Relaxed structures from a DFT study of Ag at the coincidence interface of Mo(110) with Ti-terminated TiN(111)

They can include metastable forms and reference structures, such as a clean host or a free molecule. Learned potentials proposed many of the starting structures, and made any amorphous part.

A periodic cell (AgMo83N39Ti52), relaxed in r2SCAN with the first 40 atoms held:
175
Lattice="7.2762 2.5725 0 -1.819 12.8626 0 1.4082 1.3979 23.1221" pbc="T T T"
N 3.259 3.461 18.85
N 6.189 3.461 18.849
N 0.016 13.747 18.849
N 1.681 6.017 18.855
N 4.643 6.024 18.851
N 7.595 6.029 18.851
N 3.031 8.578 18.867
N 5.992 8.583 18.862
N 7.358 11.148 18.868
N 1.496 11.155 18.86
N 4.421 11.15 18.865
N 2.935 13.741 18.851
N 5.852 13.734 18.855
Ti 1.846 2.611 20.042
Ti 4.768 2.605 20.049
Ti 3.209 5.189 20.025
Ti 6.176 5.189 20.032
Ti 1.546 7.737 20.031
Ti 4.521 7.745 20.024
Ti 7.502 7.755 20.022
Ti 2.92 10.304 20.05
Ti 5.861 10.306 20.041
Ti -0.001 10.304 20.053
Ti 1.472 12.885 20.053
Ti 4.369 12.88 20.054
Ti 5.852 15.462 20.052
Mo 3.229 3.897 22.427
Mo 5.931 3.897 22.409
Mo 2.426 6.517 22.389
Mo 5.132 6.501 22.402
Mo 7.82 6.482 22.423
Mo 1.534 9.121 22.399
Mo 4.26 9.118 22.399
Mo 6.982 9.105 22.392
Mo 0.562 11.66 22.371
Mo 3.323 11.675 22.378
Mo 6.073 11.687 22.39
Mo -0.437 14.193 22.389
Mo 2.311 14.204 22.375
Mo 5.072 14.217 22.37
Mo 0.949 1.241 1.496
Mo 0.05 3.82 1.524
Mo 2.772 3.818 1.518
Mo 5.498 3.814 1.503
Mo 1.887 6.393 1.507
Mo 4.609 6.393 1.522
Mo 0.976 8.971 1.475
Mo 3.71 8.966 1.481
Mo 6.441 8.967 1.495
Mo 0.046 11.539 1.466
Mo 2.781 11.542 1.466
Mo 5.517 11.544 1.468
Mo 1.861 14.103 1.482
Mo 4.591 14.106 1.475
Mo 1.87 2.527 3.718
Mo 4.595 2.53 3.718
Mo 0.96 5.104 3.726
Mo 3.689 5.101 3.723
Mo 6.418 5.103 3.728
Mo 0.051 7.677 3.713
Mo 2.779 7.679 3.72
Mo 5.505 7.679 3.724
Mo -0.854 10.247 3.7
Mo 1.873 10.25 3.697
Mo 4.601 10.251 3.705
Mo 0.959 12.821 3.705
Mo 3.689 12.82 3.699
Mo 5.502 15.392 3.71
Mo 0.958 8.961 5.933
Mo 3.68 8.965 5.941
Mo 6.411 8.96 5.942
Mo 0.045 11.533 5.936
Mo 2.782 11.53 5.944
Mo 5.498 11.53 5.939
Mo 1.872 14.107 5.943
Mo 4.599 14.105 5.941
Mo 0.964 1.244 5.952
Mo 0.052 3.814 5.953
Mo 2.772 3.824 5.968
Mo 5.506 3.818 5.959
Mo 1.867 6.39 5.955
Mo 4.592 6.388 5.952
Mo 5.462 7.639 8.135
Mo -0.854 10.253 8.144
Mo 1.856 10.251 8.132
Mo 1.879 2.523 8.182
Mo 4.607 2.53 8.183
Mo 0.914 5.106 8.197
Mo 3.679 5.092 8.196
Mo 6.415 5.091 8.186
Mo 0.03 7.683 8.155
Mo 2.751 7.676 8.169
Mo 4.604 10.223 8.186
Mo 0.97 12.828 8.164
Mo 3.691 12.827 8.15
Mo 5.515 15.4 8.174
Mo 1.018 1.254 10.404
Mo 2.783 3.82 10.405
Mo 5.524 3.831 10.408
Mo 1.842 6.321 10.376
Mo 7.325 6.32 10.373
Mo 4.575 6.401 10.399
Mo 0.838 8.898 10.399
Mo 3.488 8.927 10.375
Mo 0.102 11.572 10.352
Mo 2.767 11.551 10.36
Mo 5.415 11.617 10.386
Mo 1.941 14.139 10.394
Mo 4.662 14.155 10.38
Ag 6.295 8.919 10.514
Ti 1.813 2.592 12.725
Ti 4.707 2.594 12.726
Ti 0.362 5.16 12.722
Ti 3.283 5.175 12.729
Ti 6.191 5.18 12.719
Ti 1.427 12.871 12.734
Ti 4.359 12.876 12.75
Ti 5.787 15.451 12.732
Ti 1.724 7.753 12.763
Ti 4.649 7.751 12.772
Ti 0.057 10.301 12.755
Ti 3.042 10.303 12.755
Ti 6.011 10.349 12.788
N 3.26 1.737 13.93
N 1.782 4.327 13.914
N 4.702 4.323 13.922
N 7.618 4.315 13.926
N 0.241 6.906 13.899
N 3.185 6.9 13.919
N 6.125 6.903 13.913
N 1.584 9.467 13.925
N 4.551 9.478 13.92
N 0.013 12.021 13.931
N 2.951 12.025 13.933
N 5.901 12.035 13.938
N 4.361 14.596 13.935
Ti 3.226 3.463 15.128
Ti 6.151 3.459 15.125
Ti 1.702 6.048 15.123
Ti 4.646 6.044 15.131
Ti 7.575 6.04 15.124
Ti 0.147 8.603 15.144
Ti 3.103 8.618 15.137
Ti 6.046 8.619 15.126
Ti 1.52 11.169 15.134
Ti 4.467 11.173 15.141
Ti -0.016 13.742 15.125
Ti 2.913 13.743 15.128
Ti 5.852 13.741 15.131
N 1.794 2.598 16.384
N 4.721 2.598 16.389
N 3.202 5.17 16.382
N 6.14 5.171 16.383
N 1.636 7.741 16.393
N 4.587 7.742 16.386
N 7.533 7.742 16.38
N 0.07 10.313 16.399
N 3.011 10.314 16.402
N 5.961 10.312 16.396
N 1.479 12.886 16.395
N 4.409 12.885 16.399
N 5.829 15.459 16.392
Ti 1.749 4.312 17.646
Ti 3.122 6.873 17.642
Ti 6.075 6.879 17.643
Ti 1.563 9.439 17.649
Ti 4.505 9.437 17.647
Ti 7.448 9.44 17.646
Ti 4.695 4.313 17.653
Ti 7.633 4.315 17.654
Ti 0.049 12.021 17.654
Ti 2.976 12.018 17.653
Ti 5.906 12.014 17.652
Ti 1.47 14.604 17.655
Ti 4.398 14.599 17.654

A periodic cell (AgMo83N39Ti52), relaxed in r2SCAN with the first 40 atoms held:
175
Lattice="7.2762 2.5725 0 -1.819 12.8626 0 1.4082 1.3979 23.1221" pbc="T T T"
N 3.259 3.461 18.85
N 6.189 3.461 18.849
N 0.016 13.747 18.849
N 1.681 6.017 18.855
N 4.643 6.024 18.851
N 7.595 6.029 18.851
N 3.031 8.578 18.867
N 5.992 8.583 18.862
N 7.358 11.148 18.868
N 1.496 11.155 18.86
N 4.421 11.15 18.865
N 2.935 13.741 18.851
N 5.852 13.734 18.855
Ti 1.846 2.611 20.042
Ti 4.768 2.605 20.049
Ti 3.209 5.189 20.025
Ti 6.176 5.189 20.032
Ti 1.546 7.737 20.031
Ti 4.521 7.745 20.024
Ti 7.502 7.755 20.022
Ti 2.92 10.304 20.05
Ti 5.861 10.306 20.041
Ti -0.001 10.304 20.053
Ti 1.472 12.885 20.053
Ti 4.369 12.88 20.054
Ti 5.852 15.462 20.052
Mo 3.229 3.897 22.427
Mo 5.931 3.897 22.409
Mo 2.426 6.517 22.389
Mo 5.132 6.501 22.402
Mo 7.82 6.482 22.423
Mo 1.534 9.121 22.399
Mo 4.26 9.118 22.399
Mo 6.982 9.105 22.392
Mo 0.562 11.66 22.371
Mo 3.323 11.675 22.378
Mo 6.073 11.687 22.39
Mo -0.437 14.193 22.389
Mo 2.311 14.204 22.375
Mo 5.072 14.217 22.37
Mo 0.954 1.24 1.492
Mo 0.053 3.821 1.525
Mo 2.774 3.819 1.516
Mo 5.5 3.817 1.506
Mo 1.893 6.393 1.51
Mo 4.61 6.394 1.519
Mo 0.979 8.97 1.472
Mo 3.713 8.969 1.484
Mo 6.444 8.964 1.494
Mo 0.05 11.538 1.469
Mo 2.783 11.544 1.464
Mo 5.519 11.544 1.468
Mo 1.863 14.105 1.485
Mo 4.594 14.107 1.472
Mo 1.875 2.531 3.725
Mo 4.601 2.529 3.712
Mo 0.964 5.106 3.728
Mo 3.696 5.103 3.728
Mo 6.424 5.101 3.722
Mo 0.058 7.679 3.71
Mo 2.783 7.677 3.719
Mo 5.513 7.679 3.726
Mo -0.85 10.248 3.697
Mo 1.881 10.247 3.702
Mo 4.607 10.251 3.7
Mo 0.962 12.821 3.703
Mo 3.696 12.821 3.7
Mo 5.507 15.394 3.711
Mo 1.871 6.388 5.947
Mo 0.961 8.957 5.94
Mo 3.696 8.961 5.938
Mo 6.417 8.966 5.945
Mo 0.057 11.535 5.936
Mo 2.781 11.534 5.933
Mo 5.519 11.529 5.943
Mo 1.884 14.108 5.945
Mo 4.608 14.108 5.938
Mo 0.97 1.246 5.954
Mo 0.053 3.817 5.956
Mo 2.791 3.814 5.954
Mo 5.512 3.825 5.966
Mo 4.604 6.39 5.959
Mo 0.93 5.067 8.14
Mo 4.585 10.25 8.137
Mo -0.846 10.252 8.141
Mo 1.876 10.251 8.135
Mo 1.886 2.524 8.184
Mo 4.623 2.527 8.177
Mo 3.663 5.107 8.201
Mo 6.428 5.093 8.197
Mo 0.058 7.652 8.198
Mo 2.769 7.686 8.163
Mo 5.494 7.675 8.182
Mo 0.979 12.83 8.163
Mo 3.711 12.826 8.153
Mo 5.529 15.398 8.173
Mo 2.801 11.562 10.348
Mo 1.021 1.273 10.404
Mo 2.825 3.761 10.382
Mo 5.562 3.834 10.407
Mo 4.595 6.325 10.377
Mo 7.339 6.417 10.409
Mo 3.567 8.886 10.396
Mo 6.244 8.924 10.379
Mo 0.847 9.022 10.404
Mo 5.463 11.534 10.38
Mo 0.111 11.586 10.362
Mo 1.962 14.129 10.394
Mo 4.687 14.144 10.377
Ag 1.782 6.339 10.516
Ti 1.816 2.606 12.718
Ti 4.71 2.59 12.725
Ti 3.285 5.166 12.718
Ti 6.192 5.172 12.725
Ti 4.671 7.753 12.748
Ti 1.423 12.874 12.736
Ti 4.359 12.87 12.744
Ti 5.788 15.454 12.728
Ti 0.309 5.18 12.774
Ti 1.693 7.784 12.783
Ti 0.036 10.302 12.756
Ti 3.03 10.304 12.755
Ti 6.009 10.314 12.761
N 3.259 1.738 13.928
N 1.775 4.327 13.918
N 4.701 4.323 13.919
N 7.618 4.319 13.924
N 0.226 6.91 13.916
N 3.183 6.908 13.901
N 6.119 6.9 13.919
N 1.575 9.469 13.932
N 4.542 9.471 13.92
N 0.01 12.024 13.934
N 2.945 12.022 13.93
N 5.894 12.031 13.934
N 4.359 14.597 13.931
Ti 3.223 3.466 15.122
Ti 6.15 3.459 15.126
Ti 1.706 6.049 15.125
Ti 4.637 6.048 15.123
Ti 7.574 6.041 15.131
Ti 0.137 8.602 15.143
Ti 3.091 8.611 15.141
Ti 6.042 8.621 15.135
Ti 1.515 11.171 15.134
Ti 4.463 11.174 15.139
Ti -0.019 13.746 15.124
Ti 2.911 13.741 15.126
Ti 5.847 13.743 15.13
N 1.794 2.599 16.385
N 4.72 2.598 16.387
N 3.198 5.171 16.379
N 6.137 5.171 16.382
N 1.631 7.74 16.393
N 4.582 7.742 16.389
N 7.532 7.743 16.384
N 0.066 10.313 16.401
N 3.009 10.313 16.399
N 5.954 10.315 16.4
N 1.478 12.886 16.395
N 4.407 12.886 16.398
N 5.827 15.46 16.391
Ti 1.748 4.311 17.648
Ti 4.693 4.315 17.649
Ti 3.121 6.873 17.644
Ti 6.073 6.879 17.644
Ti 1.563 9.439 17.65
Ti 4.502 9.438 17.647
Ti 7.448 9.441 17.645
Ti 7.633 4.315 17.654
Ti 0.047 12.022 17.653
Ti 2.975 12.017 17.652
Ti 5.904 12.015 17.652
Ti 1.47 14.603 17.655
Ti 4.397 14.599 17.654

A periodic cell (AgMo83N39Ti52), relaxed in r2SCAN with the first 40 atoms held:
175
Lattice="7.2762 2.5725 0 -1.819 12.8626 0 1.4082 1.3979 23.1221" pbc="T T T"
N 3.259 3.461 18.85
N 6.189 3.461 18.849
N 0.016 13.747 18.849
N 1.681 6.017 18.855
N 4.643 6.024 18.851
N 7.595 6.029 18.851
N 3.031 8.578 18.867
N 5.992 8.583 18.862
N 7.358 11.148 18.868
N 1.496 11.155 18.86
N 4.421 11.15 18.865
N 2.935 13.741 18.851
N 5.852 13.734 18.855
Ti 1.846 2.611 20.042
Ti 4.768 2.605 20.049
Ti 3.209 5.189 20.025
Ti 6.176 5.189 20.032
Ti 1.546 7.737 20.031
Ti 4.521 7.745 20.024
Ti 7.502 7.755 20.022
Ti 2.92 10.304 20.05
Ti 5.861 10.306 20.041
Ti -0.001 10.304 20.053
Ti 1.472 12.885 20.053
Ti 4.369 12.88 20.054
Ti 5.852 15.462 20.052
Mo 3.229 3.897 22.427
Mo 5.931 3.897 22.409
Mo 2.426 6.517 22.389
Mo 5.132 6.501 22.402
Mo 7.82 6.482 22.423
Mo 1.534 9.121 22.399
Mo 4.26 9.118 22.399
Mo 6.982 9.105 22.392
Mo 0.562 11.66 22.371
Mo 3.323 11.675 22.378
Mo 6.073 11.687 22.39
Mo -0.437 14.193 22.389
Mo 2.311 14.204 22.375
Mo 5.072 14.217 22.37
Mo 0.95 1.24 1.492
Mo 0.052 3.82 1.524
Mo 2.772 3.817 1.515
Mo 5.495 3.816 1.507
Mo 1.889 6.393 1.51
Mo 4.608 6.393 1.52
Mo 0.976 8.97 1.473
Mo 3.709 8.97 1.482
Mo 6.437 8.967 1.492
Mo 0.046 11.539 1.468
Mo 2.781 11.543 1.465
Mo 5.517 11.545 1.47
Mo 1.861 14.103 1.485
Mo 4.589 14.108 1.472
Mo 1.869 2.53 3.723
Mo 4.594 2.53 3.717
Mo 0.957 5.103 3.72
Mo 3.688 5.105 3.728
Mo 6.419 5.101 3.723
Mo 0.052 7.679 3.712
Mo 2.776 7.68 3.718
Mo 5.506 7.678 3.721
Mo 4.6 10.25 3.707
Mo -0.858 10.25 3.696
Mo 1.872 10.252 3.702
Mo 0.956 12.821 3.703
Mo 3.69 12.821 3.701
Mo 5.503 15.394 3.712
Mo 0.959 1.246 5.95
Mo 1.864 6.39 5.945
Mo 0.95 8.966 5.937
Mo 3.683 8.961 5.934
Mo 6.415 8.964 5.948
Mo 0.053 11.531 5.947
Mo 2.768 11.533 5.939
Mo 5.502 11.537 5.929
Mo 1.871 14.106 5.948
Mo 4.595 14.107 5.942
Mo 0.041 3.825 5.965
Mo 2.774 3.819 5.96
Mo 5.506 3.819 5.957
Mo 4.598 6.389 5.952
Mo 2.735 7.645 8.13
Mo -0.862 10.257 8.138
Mo 4.588 10.258 8.14
Mo 1.872 2.527 8.189
Mo 4.602 2.535 8.185
Mo 0.942 5.095 8.187
Mo 3.676 5.092 8.184
Mo 6.42 5.095 8.183
Mo 0.025 7.677 8.152
Mo 5.455 7.682 8.188
Mo 1.888 10.228 8.176
Mo 0.958 12.832 8.159
Mo 3.697 12.832 8.157
Mo 5.515 15.402 8.175
Mo 2.75 11.644 10.35
Mo 1.009 1.267 10.406
Mo 2.756 3.816 10.407
Mo 5.531 3.814 10.409
Mo 4.57 6.305 10.364
Mo 1.833 6.391 10.392
Mo 7.294 6.379 10.397
Mo 0.763 8.94 10.371
Mo 6.404 8.904 10.376
Mo 5.421 11.495 10.387
Mo 0.089 11.562 10.36
Mo 1.93 14.149 10.399
Mo 4.676 14.148 10.374
Ag 3.572 8.942 10.508
Ti 1.81 2.598 12.727
Ti 4.705 2.593 12.732
Ti 0.357 5.174 12.735
Ti 3.278 5.18 12.724
Ti 6.189 5.166 12.726
Ti 4.691 7.719 12.735
Ti 1.419 12.883 12.74
Ti 4.368 12.876 12.745
Ti 5.788 15.447 12.729
Ti 1.689 7.744 12.773
Ti 0.06 10.299 12.754
Ti 3.025 10.342 12.782
Ti 6.03 10.319 12.774
N 3.258 1.737 13.935
N 1.78 4.327 13.92
N 4.7 4.319 13.923
N 7.617 4.315 13.928
N 0.234 6.897 13.923
N 3.185 6.903 13.91
N 6.127 6.902 13.909
N 1.586 9.472 13.924
N 4.554 9.474 13.894
N 0.013 12.023 13.934
N 2.951 12.03 13.938
N 5.902 12.033 13.931
N 4.362 14.595 13.934
Ti 3.224 3.463 15.128
Ti 6.152 3.455 15.127
Ti 1.711 6.046 15.133
Ti 4.644 6.041 15.13
Ti 7.572 6.04 15.131
Ti 0.155 8.612 15.14
Ti 3.1 8.616 15.126
Ti 6.034 8.618 15.123
Ti 1.518 11.171 15.138
Ti 4.471 11.168 15.138
Ti -0.019 13.745 15.128
Ti 2.914 13.739 15.129
Ti 5.852 13.739 15.13
N 1.793 2.599 16.386
N 4.722 2.598 16.389
N 3.201 5.169 16.383
N 6.138 5.17 16.383
N 1.637 7.742 16.391
N 4.585 7.742 16.382
N 7.534 7.742 16.383
N 0.069 10.313 16.402
N 3.013 10.311 16.397
N 5.961 10.312 16.395
N 1.479 12.886 16.397
N 4.41 12.885 16.398
N 5.828 15.459 16.393
Ti 1.75 4.31 17.65
Ti 3.122 6.875 17.642
Ti 6.075 6.881 17.643
Ti 1.565 9.437 17.649
Ti 4.503 9.436 17.648
Ti 7.448 9.439 17.643
Ti 4.694 4.315 17.652
Ti 7.632 4.316 17.654
Ti 0.049 12.021 17.654
Ti 2.977 12.017 17.653
Ti 5.904 12.013 17.651
Ti 1.47 14.603 17.656
Ti 4.399 14.599 17.656

A periodic cell (AgMo83N39Ti52), relaxed in r2SCAN with the first 40 atoms held:
175
Lattice="7.2762 2.5725 0 -1.819 12.8626 0 1.4082 1.3979 23.1221" pbc="T T T"
N 3.259 3.461 18.85
N 6.189 3.461 18.849
N 0.016 13.747 18.849
N 1.681 6.017 18.855
N 4.643 6.024 18.851
N 7.595 6.029 18.851
N 3.031 8.578 18.867
N 5.992 8.583 18.862
N 7.358 11.148 18.868
N 1.496 11.155 18.86
N 4.421 11.15 18.865
N 2.935 13.741 18.851
N 5.852 13.734 18.855
Ti 1.846 2.611 20.042
Ti 4.768 2.605 20.049
Ti 3.209 5.189 20.025
Ti 6.176 5.189 20.032
Ti 1.546 7.737 20.031
Ti 4.521 7.745 20.024
Ti 7.502 7.755 20.022
Ti 2.92 10.304 20.05
Ti 5.861 10.306 20.041
Ti -0.001 10.304 20.053
Ti 1.472 12.885 20.053
Ti 4.369 12.88 20.054
Ti 5.852 15.462 20.052
Mo 3.229 3.897 22.427
Mo 5.931 3.897 22.409
Mo 2.426 6.517 22.389
Mo 5.132 6.501 22.402
Mo 7.82 6.482 22.423
Mo 1.534 9.121 22.399
Mo 4.26 9.118 22.399
Mo 6.982 9.105 22.392
Mo 0.562 11.66 22.371
Mo 3.323 11.675 22.378
Mo 6.073 11.687 22.39
Mo -0.437 14.193 22.389
Mo 2.311 14.204 22.375
Mo 5.072 14.217 22.37
Mo 0.959 1.242 1.495
Mo 0.057 3.822 1.523
Mo 2.778 3.82 1.518
Mo 5.505 3.818 1.505
Mo 1.899 6.39 1.508
Mo 4.618 6.394 1.522
Mo 0.984 8.97 1.474
Mo 3.718 8.968 1.48
Mo 6.449 8.967 1.496
Mo 0.055 11.54 1.466
Mo 2.789 11.543 1.467
Mo 5.524 11.546 1.466
Mo 1.87 14.105 1.482
Mo 4.599 14.109 1.475
Mo 1.884 2.529 3.719
Mo 4.609 2.533 3.719
Mo 0.976 5.107 3.73
Mo 3.705 5.105 3.731
Mo 6.434 5.103 3.727
Mo 0.068 7.681 3.705
Mo 2.794 7.68 3.715
Mo 5.521 7.678 3.724
Mo -0.839 10.249 3.698
Mo 1.89 10.25 3.698
Mo 4.619 10.249 3.705
Mo 0.97 12.823 3.704
Mo 3.703 12.822 3.698
Mo 5.518 15.393 3.706
Mo 0.987 8.955 5.945
Mo 3.705 8.958 5.942
Mo 6.439 8.963 5.943
Mo 0.073 11.538 5.933
Mo 2.797 11.538 5.931
Mo 5.524 11.534 5.933
Mo 1.897 14.111 5.948
Mo 4.626 14.11 5.939
Mo 0.982 1.254 5.961
Mo 0.072 3.818 5.963
Mo 2.798 3.817 5.958
Mo 5.536 3.816 5.954
Mo 1.882 6.395 5.95
Mo 4.613 6.389 5.951
Mo 3.684 5.07 8.145
Mo 0.048 7.678 8.149
Mo -0.819 10.253 8.142
Mo 1.895 10.251 8.134
Mo 4.611 10.251 8.135
Mo 1.906 2.523 8.195
Mo 4.638 2.53 8.18
Mo 0.971 5.102 8.19
Mo 6.42 5.108 8.204
Mo 2.801 7.654 8.208
Mo 5.521 7.689 8.165
Mo 1.001 12.829 8.163
Mo 3.726 12.829 8.153
Mo 5.553 15.394 8.17
Mo 1.069 1.275 10.407
Mo 5.611 3.774 10.391
Mo 2.842 3.861 10.415
Mo 7.367 6.337 10.38
Mo 1.737 6.357 10.386
Mo 0.908 8.949 10.395
Mo 6.31 8.876 10.387
Mo 3.588 9.003 10.406
Mo 5.511 11.546 10.364
Mo 0.149 11.574 10.361
Mo 2.831 11.582 10.356
Mo 1.975 14.147 10.395
Mo 4.719 14.138 10.378
Ag 4.56 6.338 10.515
Ti 1.817 2.597 12.723
Ti 4.715 2.603 12.718
Ti 0.331 5.181 12.734
Ti 6.197 5.168 12.719
Ti 1.423 12.878 12.732
Ti 4.354 12.87 12.744
Ti 5.791 15.45 12.726
Ti 3.234 5.178 12.776
Ti 1.688 7.754 12.765
Ti 4.643 7.789 12.775
Ti 0.032 10.297 12.754
Ti 3.004 10.306 12.757
Ti 6.003 10.311 12.75
N 3.258 1.742 13.927
N 1.769 4.326 13.919
N 4.696 4.323 13.922
N 7.617 4.319 13.924
N 0.219 6.902 13.917
N 3.169 6.913 13.911
N 6.116 6.909 13.903
N 1.567 9.467 13.933
N 4.531 9.475 13.925
N 0.007 12.024 13.932
N 2.942 12.026 13.934
N 5.886 12.026 13.929
N 4.359 14.598 13.93
Ti 3.223 3.463 15.131
Ti 6.145 3.462 15.122
Ti 1.704 6.049 15.133
Ti 4.638 6.049 15.125
Ti 7.569 6.048 15.124
Ti 0.131 8.607 15.142
Ti 3.082 8.606 15.14
Ti 6.035 8.616 15.138
Ti 1.51 11.172 15.133
Ti 4.457 11.174 15.137
Ti -0.021 13.745 15.125
Ti 2.909 13.744 15.124
Ti 5.844 13.743 15.128
N 1.791 2.599 16.384
N 4.721 2.598 16.388
N 3.197 5.172 16.384
N 6.134 5.173 16.38
N 1.624 7.744 16.397
N 4.578 7.742 16.389
N 7.527 7.743 16.387
N 0.064 10.313 16.399
N 3.005 10.315 16.4
N 5.952 10.314 16.397
N 1.475 12.887 16.394
N 4.406 12.884 16.397
N 5.826 15.46 16.389
Ti 1.745 4.311 17.648
Ti 3.121 6.874 17.645
Ti 6.072 6.878 17.646
Ti 4.501 9.439 17.648
Ti 7.446 9.441 17.644
Ti 4.692 4.314 17.651
Ti 7.631 4.315 17.652
Ti 1.561 9.44 17.651
Ti 0.046 12.022 17.653
Ti 2.973 12.019 17.653
Ti 5.903 12.013 17.652
Ti 1.469 14.604 17.654
Ti 4.397 14.599 17.654

A periodic cell (AgMo83N39Ti52), relaxed in r2SCAN with the first 40 atoms held:
175
Lattice="7.2762 2.5725 0 -1.819 12.8626 0 1.4082 1.3979 23.1221" pbc="T T T"
N 3.259 3.461 18.85
N 6.189 3.461 18.849
N 0.016 13.747 18.849
N 1.681 6.017 18.855
N 4.643 6.024 18.851
N 7.595 6.029 18.851
N 3.031 8.578 18.867
N 5.992 8.583 18.862
N 7.358 11.148 18.868
N 1.496 11.155 18.86
N 4.421 11.15 18.865
N 2.935 13.741 18.851
N 5.852 13.734 18.855
Ti 1.846 2.611 20.042
Ti 4.768 2.605 20.049
Ti 3.209 5.189 20.025
Ti 6.176 5.189 20.032
Ti 1.546 7.737 20.031
Ti 4.521 7.745 20.024
Ti 7.502 7.755 20.022
Ti 2.92 10.304 20.05
Ti 5.861 10.306 20.041
Ti -0.001 10.304 20.053
Ti 1.472 12.885 20.053
Ti 4.369 12.88 20.054
Ti 5.852 15.462 20.052
Mo 3.229 3.897 22.427
Mo 5.931 3.897 22.409
Mo 2.426 6.517 22.389
Mo 5.132 6.501 22.402
Mo 7.82 6.482 22.423
Mo 1.534 9.121 22.399
Mo 4.26 9.118 22.399
Mo 6.982 9.105 22.392
Mo 0.562 11.66 22.371
Mo 3.323 11.675 22.378
Mo 6.073 11.687 22.39
Mo -0.437 14.193 22.389
Mo 2.311 14.204 22.375
Mo 5.072 14.217 22.37
Mo 0.959 1.243 1.496
Mo 0.061 3.824 1.522
Mo 2.779 3.823 1.518
Mo 5.505 3.819 1.503
Mo 1.897 6.397 1.507
Mo 4.619 6.397 1.52
Mo 0.983 8.976 1.474
Mo 3.715 8.974 1.48
Mo 6.448 8.971 1.494
Mo 0.055 11.543 1.467
Mo 2.789 11.548 1.467
Mo 5.525 11.548 1.467
Mo 1.868 14.108 1.482
Mo 4.598 14.111 1.474
Mo 1.885 2.536 3.723
Mo 4.611 2.537 3.719
Mo 0.973 5.114 3.724
Mo 3.705 5.11 3.723
Mo 6.434 5.109 3.727
Mo 0.067 7.687 3.711
Mo 2.794 7.685 3.715
Mo 5.52 7.684 3.715
Mo -0.843 10.258 3.699
Mo 1.887 10.256 3.703
Mo 4.617 10.258 3.706
Mo 0.972 12.828 3.706
Mo 3.702 12.83 3.698
Mo 5.516 15.4 3.709
Mo 0.978 8.973 5.928
Mo 3.711 8.973 5.94
Mo 6.437 8.973 5.938
Mo 0.065 11.546 5.941
Mo 2.798 11.548 5.929
Mo 5.522 11.549 5.936
Mo 1.892 14.116 5.95
Mo 0.981 1.254 5.954
Mo 0.069 3.829 5.956
Mo 2.797 3.829 5.958
Mo 5.526 3.827 5.954
Mo 1.895 6.401 5.95
Mo 4.612 6.406 5.962
Mo 4.626 14.112 5.953
Mo 0.052 7.669 8.131
Mo 1.913 10.281 8.122
Mo 4.617 10.259 8.14
Mo 1.896 2.541 8.191
Mo 4.631 2.546 8.185
Mo 0.968 5.106 8.18
Mo 3.713 5.104 8.179
Mo 6.44 5.106 8.19
Mo 2.759 7.7 8.182
Mo 5.519 7.68 8.166
Mo -0.794 10.249 8.173
Mo 0.996 12.849 8.168
Mo 3.724 12.843 8.158
Mo 5.532 15.413 8.17
Mo 0.113 11.659 10.336
Mo 1.023 1.281 10.41
Mo 2.793 3.806 10.406
Mo 5.547 3.83 10.409
Mo 1.873 6.298 10.368
Mo 4.58 6.375 10.385
Mo 7.301 6.377 10.396
Mo 3.777 8.95 10.376
Mo 6.426 8.983 10.395
Mo 2.8 11.542 10.367
Mo 5.427 11.556 10.358
Mo 1.974 14.149 10.397
Mo 4.698 14.141 10.383
Ag 0.958 8.994 10.497
Ti 1.809 2.599 12.731
Ti 4.705 2.592 12.728
Ti 0.34 5.175 12.736
Ti 3.273 5.169 12.731
Ti 6.184 5.177 12.727
Ti 4.665 7.745 12.746
Ti 0.007 10.336 12.75
Ti 1.421 12.881 12.729
Ti 5.777 15.461 12.731
Ti 1.697 7.703 12.761
Ti 3.025 10.307 12.769
Ti 5.968 10.297 12.781
Ti 4.358 12.877 12.752
N 3.256 1.737 13.932
N 1.773 4.325 13.92
N 4.695 4.323 13.924
N 7.613 4.316 13.93
N 0.216 6.899 13.915
N 3.171 6.901 13.909
N 6.118 6.902 13.919
N 1.564 9.466 13.888
N 4.531 9.463 13.934
N 0.005 12.025 13.931
N 2.943 12.025 13.932
N 5.888 12.033 13.931
N 4.355 14.597 13.937
Ti 3.221 3.46 15.129
Ti 6.145 3.46 15.129
Ti 1.698 6.04 15.138
Ti 4.631 6.044 15.131
Ti 7.568 6.039 15.13
Ti 0.137 8.609 15.127
Ti 3.077 8.613 15.127
Ti 6.036 8.614 15.139
Ti 1.511 11.16 15.123
Ti 4.464 11.177 15.14
Ti -0.021 13.741 15.126
Ti 2.906 13.74 15.129
Ti 5.843 13.741 15.133
N 1.791 2.597 16.386
N 4.719 2.597 16.389
N 3.197 5.169 16.384
N 6.133 5.171 16.383
N 1.625 7.741 16.388
N 4.577 7.741 16.387
N 7.527 7.74 16.387
N 0.065 10.31 16.395
N 3.004 10.311 16.396
N 5.955 10.314 16.396
N 1.475 12.884 16.394
N 4.404 12.884 16.4
N 5.825 15.459 16.392
Ti 1.747 4.312 17.647
Ti 3.12 6.875 17.642
Ti 6.074 6.878 17.645
Ti 1.56 9.437 17.648
Ti 4.499 9.435 17.645
Ti 7.446 9.441 17.646
Ti 4.692 4.314 17.652
Ti 7.632 4.314 17.655
Ti 0.048 12.021 17.652
Ti 2.972 12.016 17.651
Ti 5.903 12.012 17.651
Ti 1.469 14.604 17.657
Ti 4.397 14.598 17.655
